Relaxed structures: Imma Zn2SnO4(010) [spinel (110)] on F-43m InAs(110)

1 cell of Zn2SnO4(010) on 2 of InAs(110), with [100] along [001]; the film is strained by +1.7% and −0.6% in the plane and −0.1% along its normal. The learned potential PET-MAD placed the film on the substrate, for up to three pairs of terminations. DFT then relaxed up to 6 Å on each side of the interface, with the rest of the substrate held and the rest of the film rigid, and the same atoms of each slab alone.

The strained slab of Imma Zn2SnO4(010) [spinel (110)] alone (64 O, 16 Sn and 32 Zn atoms), relaxed in r2SCAN+rVV10:
112
Lattice="0 6.0877 0 -8.6093 0 0 0 0 38.4" pbc="T T F"
O -0.068 1.239 7.523
O -0.099 4.284 7.523
O -3.897 1.24 7.608
O -4.88 4.284 7.608
Sn -1.952 1.24 7.764
Sn -6.824 4.283 7.764
Zn -4.388 2.762 8.988
Zn -4.388 5.806 8.988
O -2.202 2.68 9.233
O -6.575 2.843 9.233
O -6.574 5.724 9.233
O -2.202 5.887 9.233
Zn -7.764 1.24 9.267
Zn -1.012 4.284 9.267
O -4.32 1.24 10.539
O -4.456 4.284 10.54
Sn -2.309 1.24 10.771
Sn -6.467 4.284 10.772
O -0.259 1.24 10.89
O -8.518 4.284 10.89
Zn -5.321 1.24 12.27
O -2.263 2.652 12.304
Zn -0.084 2.762 12.293
O -6.513 2.872 12.304
Zn -3.455 4.284 12.271
O -6.512 5.696 12.304
Zn -0.083 5.807 12.293
O -2.264 5.916 12.304
O -0.197 1.239 13.737
O -8.579 4.287 13.736
Sn -2.236 1.24 13.849
Sn -6.541 4.284 13.849
O -4.274 1.243 13.961
O -4.502 4.284 13.961
Zn -7.745 1.248 15.406
O -2.238 2.652 15.405
Zn -4.389 2.764 15.406
O -6.54 2.872 15.406
Zn -1.031 4.277 15.406
O -6.537 5.692 15.405
Zn -4.39 5.807 15.405
O -2.24 5.919 15.405
O -4.275 1.243 16.85
O -4.502 4.283 16.851
Sn -2.237 1.24 16.963
Sn -6.541 4.284 16.962
O -0.198 1.24 17.075
O -8.579 4.287 17.075
Zn -5.336 1.233 18.52
O -2.233 2.648 18.519
Zn -0.085 2.763 18.519
O -6.545 2.876 18.519
Zn -3.441 4.292 18.52
O -6.543 5.696 18.519
Zn -0.084 5.808 18.52
O -2.236 5.916 18.519
O -0.197 1.239 19.965
O -8.579 4.287 19.964
Sn -2.236 1.24 20.076
Sn -6.541 4.284 20.076
O -4.274 1.243 20.188
O -4.502 4.284 20.188
Zn -7.745 1.248 21.633
O -2.238 2.652 21.633
Zn -4.389 2.764 21.634
O -6.54 2.872 21.633
Zn -1.031 4.277 21.633
O -6.537 5.692 21.632
Zn -4.39 5.807 21.632
O -2.24 5.919 21.633
O -4.275 1.243 23.077
O -4.502 4.283 23.078
Sn -2.237 1.24 23.19
Sn -6.541 4.284 23.19
O -0.198 1.24 23.302
O -8.579 4.287 23.302
Zn -5.336 1.233 24.747
O -2.233 2.648 24.746
Zn -0.085 2.763 24.746
O -6.545 2.876 24.746
Zn -3.441 4.292 24.747
O -6.543 5.696 24.746
Zn -0.084 5.808 24.747
O -2.236 5.916 24.747
O -0.197 1.239 26.192
O -8.579 4.287 26.191
Sn -2.236 1.24 26.303
Sn -6.541 4.284 26.304
O -4.28 1.24 26.389
O -4.498 4.285 26.389
Zn -7.669 1.239 27.77
Zn -4.388 2.763 27.801
Zn -1.108 4.284 27.77
Zn -4.388 5.806 27.802
O -2.29 2.642 27.858
O -6.487 2.88 27.857
O -6.487 5.686 27.858
O -2.291 5.925 27.858
O -4.303 1.239 29.303
O -4.475 4.283 29.303
O -0.213 1.24 29.353
O -8.566 4.284 29.353
Sn -2.277 1.24 29.507
Sn -6.501 4.282 29.505
Zn -5.814 1.237 30.452
Zn -2.964 4.282 30.451
Zn -0.084 2.762 30.641
Zn -0.084 5.806 30.641
O -2.007 2.715 30.881
O -6.771 2.805 30.878
O -6.771 5.757 30.881
O -2.007 5.848 30.877

The interface (22 As, 22 In, 64 O, 16 Sn and 32 Zn atoms), relaxed in r2SCAN+rVV10:
156
Lattice="0 6.0877 0 -8.6093 0 0 0 0 60.48" pbc="T T F"
As -6.452 1.722 6.652
As -2.147 1.722 6.652
In -8.607 0.433 7.384
In -4.302 0.433 7.384
In -6.447 3.034 8.963
In -2.143 3.034 8.963
As -8.6 4.554 9.086
As -4.296 4.554 9.086
In -8.606 0.021 11.238
In -4.301 0.021 11.238
As -6.453 1.553 11.179
As -2.148 1.553 11.179
In -6.457 3.044 13.355
In -2.152 3.044 13.355
As -4.305 4.566 13.355
As 0 4.566 13.355
In -4.305 0 15.508
In 0 0 15.508
As -6.457 1.522 15.508
As -2.152 1.522 15.508
In -6.457 3.044 17.66
In -2.152 3.044 17.66
As -4.305 4.566 17.66
As 0 4.566 17.66
In -4.305 0 19.812
In 0 0 19.812
As -6.457 1.522 19.812
As -2.152 1.522 19.812
In -6.457 3.044 21.965
In -2.152 3.044 21.965
As -4.305 4.566 21.965
As 0 4.566 21.965
In -4.315 0.017 24.105
As -6.483 1.509 24.104
As -2.135 1.494 24.082
In -8.608 6.038 24.15
In -6.46 3.036 26.245
In -2.117 3.036 26.201
As -4.293 4.489 26.192
As -8.601 4.567 26.355
In -4.417 0.076 28.16
In -0.018 0.339 28.264
As -2.28 1.577 28.353
As -6.451 1.66 28.451
O -4.27 5.951 30.397
O -0.217 5.998 30.438
Zn -2.253 2.894 30.516
O -0.224 2.891 30.512
O -4.226 3.04 30.534
Zn -5.384 1.551 30.693
Zn -2.27 6.063 30.666
Zn -7.883 4.41 30.979
Sn -0.044 1.447 31.893
Sn -4.392 4.48 31.874
O -2.32 4.489 31.868
O -2.094 1.436 31.964
O -6.641 1.427 32.132
O -6.411 4.496 32.128
O -0.051 0.03 33.485
O -0.042 2.85 33.517
O -4.391 3.088 33.52
Zn -1.247 4.475 33.544
O -4.379 5.88 33.482
Zn -3.228 1.452 33.574
Zn -6.51 2.954 33.584
Zn -6.513 6.01 33.572
O -6.644 1.434 34.977
O -6.398 4.489 34.974
Sn -0.078 1.436 35.053
Sn -4.358 4.487 35.054
O -2.108 1.439 35.189
O -2.326 4.485 35.178
O -0.066 0.031 36.616
Zn -5.572 1.448 36.617
O -0.065 2.851 36.616
Zn -2.215 2.964 36.617
O -4.367 3.072 36.617
Zn -7.467 4.476 36.617
O -4.364 5.892 36.616
Zn -2.216 6.007 36.616
O -2.101 1.443 38.061
O -2.328 4.483 38.062
Sn -0.063 1.44 38.174
Sn -4.367 4.484 38.173
O -6.633 1.44 38.286
O -6.405 4.487 38.286
O -0.062 0.028 39.73
Zn -3.162 1.433 39.73
O -0.059 2.848 39.73
Zn -6.521 2.963 39.73
O -4.371 3.075 39.73
Zn -1.267 4.492 39.731
O -4.369 5.895 39.73
Zn -6.52 6.008 39.731
O -6.633 1.439 41.175
O -6.406 4.487 41.175
Sn -0.062 1.44 41.287
Sn -4.368 4.483 41.287
O -2.101 1.443 41.399
O -2.329 4.483 41.399
O -0.066 0.031 42.844
Zn -5.572 1.448 42.844
O -0.065 2.851 42.844
Zn -2.215 2.964 42.845
O -4.367 3.072 42.844
Zn -7.467 4.476 42.844
O -4.364 5.892 42.843
Zn -2.216 6.007 42.843
O -2.101 1.443 44.288
O -2.328 4.483 44.289
Sn -0.063 1.44 44.401
Sn -4.367 4.484 44.401
O -6.633 1.44 44.513
O -6.405 4.487 44.513
O -0.062 0.028 45.957
Zn -3.162 1.433 45.958
O -0.059 2.848 45.957
Zn -6.521 2.963 45.957
O -4.371 3.075 45.957
Zn -1.267 4.492 45.958
O -4.369 5.895 45.957
Zn -6.52 6.008 45.958
O -6.633 1.439 47.403
O -6.406 4.487 47.402
Sn -0.062 1.44 47.514
Sn -4.368 4.483 47.515
O -2.101 1.443 47.626
O -2.329 4.483 47.627
O -0.037 0.026 49.058
Zn -5.591 1.439 49.097
O -0.036 2.852 49.059
Zn -2.214 2.963 49.071
O -4.394 3.071 49.059
Zn -7.447 4.484 49.097
O -4.393 5.896 49.059
Zn -2.215 6.006 49.07
O -2.046 1.439 50.477
O -2.384 4.482 50.478
Sn -8.604 1.439 50.595
Sn -4.435 4.483 50.595
O -6.589 1.439 50.821
O -6.45 4.483 50.821
Zn -3.141 1.439 52.112
O -0.09 2.887 52.132
O -4.342 3.032 52.132
Zn -1.288 4.481 52.113
O -4.34 5.931 52.13
O -0.09 6.077 52.131
Zn -6.52 2.961 52.367
Zn -6.519 6.007 52.369
Sn -0.337 1.437 53.601
Sn -4.094 4.481 53.601
O -7 1.437 53.739
O -6.04 4.484 53.741
O -2.221 1.442 53.843
O -2.21 4.484 53.844

The strained slab of Imma Zn2SnO4(010) [spinel (110)] alone (64 O, 16 Sn and 32 Zn atoms), relaxed in r2SCAN+rVV10:
112
Lattice="0 6.0877 0 -8.6093 0 0 0 0 38.4" pbc="T T F"
O -0.293 2.899 7.525
O -4.136 2.993 7.525
O -4.135 5.943 7.525
O -0.293 6.036 7.525
Zn -2.214 2.946 7.772
Zn -2.214 5.99 7.771
Zn -5.088 1.424 7.957
Zn -7.949 4.467 7.957
Sn -0.022 1.424 8.893
Sn -4.406 4.468 8.893
O -6.61 1.424 9.096
O -2.087 1.424 9.058
O -6.428 4.468 9.096
O -2.341 4.468 9.058
O -0.011 0.023 10.539
O -0.011 2.826 10.539
O -4.417 3.067 10.539
O -4.417 5.87 10.539
Zn -3.235 1.425 10.646
Zn -6.519 2.946 10.597
Zn -1.193 4.468 10.647
Zn -6.519 5.99 10.598
O -6.631 1.425 12.005
O -6.406 4.468 12.005
Sn -0.063 1.425 12.087
Sn -4.366 4.469 12.087
O -2.096 1.426 12.234
O -2.332 4.468 12.234
O -0.065 0.017 13.654
Zn -5.57 1.433 13.654
O -0.063 2.837 13.654
Zn -2.214 2.949 13.655
O -4.365 3.057 13.654
Zn -7.466 4.462 13.654
O -4.362 5.877 13.653
Zn -2.215 5.992 13.653
O -2.1 1.428 15.098
O -2.327 4.468 15.099
Sn -0.062 1.425 15.211
Sn -4.366 4.469 15.211
O -6.632 1.425 15.323
O -6.404 4.472 15.323
O -0.061 0.013 16.767
Zn -3.161 1.418 16.768
O -0.058 2.833 16.767
Zn -6.519 2.948 16.767
O -4.37 3.06 16.767
Zn -1.266 4.477 16.768
O -4.368 5.88 16.767
Zn -6.519 5.993 16.768
O -6.632 1.424 18.213
O -6.405 4.472 18.212
Sn -0.061 1.425 18.324
Sn -4.367 4.469 18.325
O -2.099 1.428 18.436
O -2.327 4.469 18.437
O -0.065 0.017 19.881
Zn -5.57 1.433 19.881
O -0.063 2.837 19.881
Zn -2.214 2.949 19.882
O -4.365 3.057 19.881
Zn -7.466 4.462 19.881
O -4.362 5.877 19.881
Zn -2.215 5.992 19.881
O -2.1 1.428 21.326
O -2.327 4.468 21.326
Sn -0.062 1.425 21.438
Sn -4.366 4.469 21.438
O -6.632 1.425 21.55
O -6.404 4.472 21.55
O -0.061 0.013 22.995
Zn -3.161 1.418 22.995
O -0.058 2.833 22.994
Zn -6.519 2.948 22.994
O -4.37 3.06 22.994
Zn -1.266 4.477 22.995
O -4.368 5.88 22.994
Zn -6.519 5.993 22.995
O -6.632 1.424 24.44
O -6.405 4.472 24.439
Sn -0.061 1.425 24.552
Sn -4.367 4.469 24.552
O -2.099 1.428 24.664
O -2.327 4.469 24.664
O -0.036 0.011 26.096
Zn -5.59 1.424 26.134
O -0.034 2.837 26.096
Zn -2.213 2.949 26.108
O -4.393 3.056 26.096
Zn -7.446 4.469 26.134
O -4.392 5.881 26.096
Zn -2.213 5.991 26.107
O -2.045 1.424 27.514
O -2.383 4.467 27.515
Sn -8.603 1.424 27.633
Sn -4.434 4.468 27.632
O -6.588 1.425 27.858
O -6.449 4.469 27.858
Zn -3.14 1.424 29.149
O -0.089 2.873 29.169
O -4.341 3.017 29.169
Zn -1.287 4.467 29.151
O -4.339 5.916 29.168
O -0.089 6.062 29.168
Zn -6.519 2.947 29.404
Zn -6.517 5.992 29.406
Sn -0.336 1.422 30.638
Sn -4.093 4.466 30.638
O -6.999 1.423 30.777
O -6.038 4.469 30.779
O -2.22 1.427 30.88
O -2.209 4.47 30.881
